Relaxed structures: P4/nmm LaOF(100) on P3221 SiO2(01-11)

4 cells of LaOF(100) on 3 of SiO2(01-11), with [01-1] along [1-213]; the film is strained by +3.6% and +2.6% in the plane and −2.6% along its normal. The learned potential PET-MAD placed the film on the substrate, for up to three pairs of terminations. DFT then relaxed up to 6 Å on each side of the interface, with the rest of the substrate held and the rest of the film rigid, and the same atoms of each slab alone.

The interface (36 F, 36 La, 144 O and 54 Si atoms), relaxed in r2SCAN+rVV10:
270
Lattice="-2.437 6.8404 0 -12.185 -6.8404 0 0 0 50.4" pbc="T T F"
O -13.514 -1.362 7.131
O -8.64 -1.362 7.131
O -3.766 -1.362 7.131
O -10.377 -3.368 7.93
O -7.94 3.472 7.93
O -3.065 3.472 7.93
Si -9.454 -2.025 8.246
Si -4.58 -2.025 8.246
Si -2.143 4.815 8.246
O -12.298 -5.225 8.396
O -9.861 1.616 8.396
O -4.987 1.616 8.396
Si -10.875 -4.575 8.816
Si -8.438 2.265 8.816
Si -3.564 2.265 8.816
O -12.319 0.99 8.944
O -7.445 0.99 8.944
O -2.571 0.99 8.944
O -10.539 -0.976 9.035
O -5.665 -0.976 9.035
O -3.228 5.864 9.035
Si -10.815 0.562 9.101
Si -5.941 0.562 9.101
Si -1.067 0.562 9.101
O -13.479 -2.534 9.604
O -8.605 -2.534 9.604
O -6.168 4.306 9.604
O -11.085 -4.132 10.376
O -8.648 2.708 10.376
O -3.774 2.708 10.376
O -10.47 0.84 11.047
O -5.596 0.84 11.047
O -0.722 0.84 11.047
Si -13.465 -2.137 11.135
Si -8.591 -2.137 11.135
Si -6.154 4.703 11.135
O -12.473 -0.868 11.418
O -7.599 -0.867 11.418
O -2.725 -0.868 11.418
Si -12.012 -4.604 11.569
Si -9.575 2.236 11.569
Si -4.701 2.236 11.569
O -10.006 -1.704 11.77
O -5.132 -1.704 11.77
O -2.695 5.136 11.77
O -13.042 -3.454 11.998
O -8.168 -3.454 11.998
Si -11.025 -0.511 11.989
Si -6.151 -0.511 11.989
Si -1.277 -0.511 11.989
O -5.731 3.386 11.998
O -11.078 -4.918 12.824
O -8.641 1.922 12.824
O -3.767 1.922 12.824
O -11.078 -0.194 13.565
O -6.204 -0.194 13.565
O -1.33 -0.194 13.565
Si -11.053 -4.657 14.42
Si -8.616 2.183 14.42
Si -3.742 2.183 14.42
O -12.947 -1.725 14.568
O -8.073 -1.725 14.568
O -3.199 -1.725 14.568
O -10.093 -3.396 14.74
O -7.656 3.445 14.74
O -2.782 3.444 14.74
Si -12.012 -0.438 14.855
Si -7.138 -0.438 14.855
Si -2.264 -0.438 14.855
O -12.53 -4.321 14.97
O -10.093 2.519 14.97
O -5.219 2.519 14.97
O -12.947 0.849 15.142
O -8.073 0.849 15.142
O -3.199 0.849 15.142
Si -13.49 -3.06 15.291
Si -8.616 -3.06 15.291
Si -6.179 3.78 15.291
O -11.078 -0.683 16.146
O -6.204 -0.683 16.146
O -1.33 -0.683 16.146
O -13.515 -2.799 16.886
O -8.641 -2.799 16.886
O -6.204 4.042 16.886
Si -11.053 -0.421 17.741
Si -6.179 -0.421 17.741
Si -1.305 -0.421 17.741
O -10.51 -4.33 17.89
O -8.073 2.51 17.89
O -3.199 2.51 17.89
O -10.093 0.84 18.062
O -5.219 0.84 18.062
O -0.345 0.84 18.062
Si -9.575 -3.043 18.177
Si -7.138 3.797 18.177
Si -2.264 3.797 18.177
O -12.53 -0.085 18.292
O -7.656 -0.085 18.292
O -2.782 -0.085 18.292
O -10.51 -1.756 18.464
O -5.636 -1.756 18.464
O -3.199 5.085 18.464
Si -11.053 -5.665 18.612
Si -8.616 1.176 18.612
Si -3.742 1.176 18.612
O -8.641 -3.287 19.467
O -6.204 3.553 19.467
O -1.33 3.553 19.467
O -11.078 -5.403 20.208
O -8.641 1.437 20.208
O -3.767 1.437 20.208
Si -13.457 -2.983 21.048
Si -8.64 -3.056 21.075
O -0.824 -0.055 21.12
Si -6.167 3.769 21.077
O -5.731 -0.161 21.205
O -10.362 -0.133 21.323
O -12.49 -1.725 21.356
Si -4.742 1.091 21.435
O -5.195 5.022 21.373
Si -12.052 -5.639 21.46
O -7.665 -1.833 21.469
O -10.116 -2.73 21.642
Si -9.52 1.224 21.558
O -2.744 4.195 21.586
O -5.193 -2.724 21.671
O -8.131 -4.413 21.764
O -12.928 -4.317 21.8
O -5.614 2.412 21.774
Si -3.731 5.438 21.882
Si -6.19 -1.489 22.027
Si -11.027 -1.438 21.985
O -3.704 0.635 22.591
O -11.139 -5.942 22.748
O -8.64 1.188 22.927
O -3.666 5.755 23.464
O -11.137 -1.178 23.574
O -6.203 -1.223 23.622
Si -3.681 1.024 24.133
O -2.778 2.381 24.243
Si -11 -5.567 24.3
O -5.437 4.073 24.335
O -9.941 -4.381 24.507
Si -8.512 1.322 24.54
O -13.097 -2.546 24.629
O -5.167 1.377 24.588
O -8.057 -2.662 24.75
Si -4.517 5.341 24.781
O -12.443 -5.078 24.907
Si -12.031 -1.315 24.917
Si -7.032 -1.418 25.033
O -7.454 2.493 24.967
Si -1.444 2.846 24.952
O -3.059 -0.151 25.054
O -8.081 -0.12 25.147
O -12.971 -0.012 25.124
Si -5.824 2.731 25.183
O -9.927 1.681 25.329
Si -8.678 -3.963 25.461
O -3.698 5.227 26.126
O -11.174 -1.552 26.226
O -6.189 -1.672 26.351
F -1.845 2.807 26.545
O -5.432 2.937 26.703
O -9.232 -3.797 26.957
La -11.61 -3.605 27.603
La -9.513 0.018 27.606
La -2.004 0.068 27.555
O -7.505 0.988 27.681
La -7.497 3.385 27.68
O -12.186 -5.822 27.769
F -9.543 2.353 28.291
F -3.596 -1.585 28.446
F -10.773 -1.795 28.868
F -13.38 -2.763 29.231
F -3.493 1.133 29.245
La -6.275 0.194 29.372
La -4.02 3.614 29.417
O -8.403 -0.898 29.455
La -13.507 0.079 29.549
F -11.017 0.73 29.538
O -3.545 5.929 29.47
O -10.755 -4.379 29.611
La -8.665 -3.263 29.574
O -6.08 2.607 29.554
F -6.104 -2.42 29.688
O -12.224 -5.955 31.45
La -11.98 -3.515 31.446
La -9.542 -0.114 31.45
O -7.347 0.895 31.444
F -2.503 2.634 31.392
O -4.892 4.34 31.442
O -9.764 -2.505 31.527
F -12.233 -0.912 31.519
F -4.787 -0.714 31.472
La -2.26 -0.094 31.455
F -9.776 2.581 31.465
La -7.139 3.327 31.497
O -10.917 -4.272 33.444
La -8.698 -3.29 33.442
F -13.392 -2.545 33.443
F -6.081 -2.545 33.443
O -8.48 -0.852 33.444
La -13.572 0.13 33.442
La -6.261 0.13 33.442
F -10.955 0.875 33.443
F -3.644 0.875 33.443
O -6.043 2.568 33.444
La -3.824 3.55 33.442
O -3.606 5.988 33.444
O -12.199 -5.942 35.421
La -11.985 -3.508 35.42
O -9.762 -2.522 35.421
F -12.165 -0.837 35.421
F -4.854 -0.837 35.421
La -9.548 -0.088 35.42
La -2.237 -0.088 35.42
O -7.325 0.899 35.421
F -9.728 2.583 35.421
F -2.417 2.583 35.421
La -7.111 3.332 35.42
O -4.888 4.319 35.421
O -10.917 -4.272 37.398
La -8.698 -3.29 37.397
F -13.392 -2.545 37.398
F -6.081 -2.545 37.398
O -8.48 -0.852 37.398
La -13.572 0.13 37.397
La -6.261 0.13 37.397
F -10.955 0.875 37.398
F -3.644 0.875 37.398
O -6.043 2.568 37.398
La -3.824 3.55 37.397
O -3.606 5.988 37.398
La -11.996 -3.517 39.333
La -9.559 -0.096 39.333
La -2.248 -0.096 39.333
La -7.122 3.324 39.333
O -12.206 -5.941 39.378
O -9.769 -2.521 39.378
F -12.176 -0.83 39.385
F -4.865 -0.83 39.385
O -7.332 0.899 39.378
F -9.739 2.59 39.385
F -2.428 2.59 39.385
O -4.895 4.319 39.378
O -10.971 -4.238 41.377
F -13.402 -2.533 41.359
F -6.091 -2.533 41.359
O -8.534 -0.818 41.377
F -10.965 0.887 41.359
F -3.654 0.887 41.359
O -6.097 2.602 41.377
O -3.66 6.022 41.377
La -8.74 -3.248 41.467
La -13.614 0.172 41.467
La -6.303 0.172 41.467
La -3.866 3.592 41.467
La -12.053 -3.47 43.209
La -9.616 -0.05 43.209
La -2.305 -0.05 43.209
La -7.179 3.371 43.209
O -12.383 -5.822 43.274
O -9.946 -2.401 43.274
F -12.197 -0.816 43.262
F -4.886 -0.816 43.262
O -7.509 1.019 43.274
F -9.76 2.604 43.262
F -2.449 2.604 43.262
O -5.072 4.439 43.274

The strained slab of P4/nmm LaOF(100) alone (36 F, 36 La and 36 O atoms), relaxed in r2SCAN+rVV10:
108
Lattice="-2.437 6.8404 0 -12.185 -6.8404 0 0 0 28.8" pbc="T T F"
O -12.398 -5.808 6.544
O -9.961 -2.387 6.544
O -7.524 1.033 6.544
O -5.087 4.453 6.544
F -12.199 -0.817 6.588
F -4.887 -0.817 6.588
F -9.761 2.604 6.588
F -2.45 2.604 6.588
La -12.074 -3.46 6.654
La -9.637 -0.04 6.654
La -2.326 -0.04 6.654
La -7.2 3.38 6.654
La -8.755 -3.24 8.361
La -13.629 0.18 8.361
La -6.318 0.18 8.361
La -3.881 3.6 8.361
O -10.974 -4.241 8.452
F -13.417 -2.527 8.482
F -6.106 -2.527 8.482
O -8.536 -0.821 8.452
F -10.98 0.893 8.481
F -3.669 0.893 8.481
O -6.1 2.599 8.452
O -3.662 6.019 8.452
O -12.244 -5.916 10.443
O -9.807 -2.496 10.443
F -12.214 -0.808 10.445
F -4.902 -0.808 10.445
O -7.37 0.924 10.443
F -9.777 2.612 10.445
F -2.466 2.612 10.445
O -4.933 4.344 10.443
La -12.029 -3.496 10.483
La -9.591 -0.076 10.483
La -2.281 -0.076 10.483
La -7.154 3.344 10.483
O -10.94 -4.258 12.423
La -8.72 -3.276 12.422
F -13.415 -2.531 12.422
F -6.104 -2.531 12.422
O -8.503 -0.838 12.423
La -13.594 0.144 12.422
La -6.283 0.144 12.422
F -10.978 0.889 12.422
F -3.667 0.889 12.422
O -6.066 2.582 12.423
La -3.846 3.564 12.422
O -3.629 6.002 12.423
O -12.222 -5.927 14.401
La -12.007 -3.494 14.4
O -9.785 -2.507 14.401
F -12.188 -0.823 14.4
F -4.877 -0.823 14.4
La -9.57 -0.074 14.4
La -2.259 -0.074 14.4
O -7.348 0.913 14.401
F -9.751 2.597 14.4
F -2.44 2.597 14.4
La -7.133 3.346 14.4
O -4.911 4.333 14.401
O -10.94 -4.258 16.378
La -8.72 -3.276 16.376
F -13.415 -2.531 16.377
F -6.104 -2.531 16.377
O -8.503 -0.838 16.378
La -13.594 0.144 16.376
La -6.283 0.144 16.376
F -10.978 0.889 16.377
F -3.667 0.889 16.377
O -6.066 2.582 16.378
La -3.846 3.564 16.376
O -3.629 6.002 16.378
La -12.019 -3.502 18.312
La -9.582 -0.082 18.312
La -2.271 -0.082 18.312
La -7.145 3.338 18.312
O -12.229 -5.927 18.357
O -9.791 -2.507 18.357
F -12.198 -0.816 18.364
F -4.888 -0.816 18.364
O -7.355 0.913 18.357
F -9.761 2.604 18.364
F -2.45 2.604 18.364
O -4.918 4.333 18.357
F -13.425 -2.519 20.338
F -6.114 -2.519 20.338
F -10.988 0.901 20.338
F -3.677 0.901 20.338
O -10.994 -4.224 20.356
La -8.763 -3.234 20.446
O -8.557 -0.804 20.356
La -13.637 0.186 20.446
La -6.326 0.186 20.446
O -6.12 2.616 20.356
La -3.889 3.606 20.446
O -3.683 6.036 20.356
La -12.075 -3.456 22.188
F -12.22 -0.802 22.242
F -4.909 -0.801 22.242
La -9.639 -0.035 22.188
La -2.328 -0.035 22.188
F -9.783 2.619 22.242
F -2.472 2.619 22.242
La -7.202 3.385 22.188
O -12.405 -5.807 22.254
O -9.968 -2.387 22.254
O -7.531 1.033 22.254
O -5.094 4.453 22.254
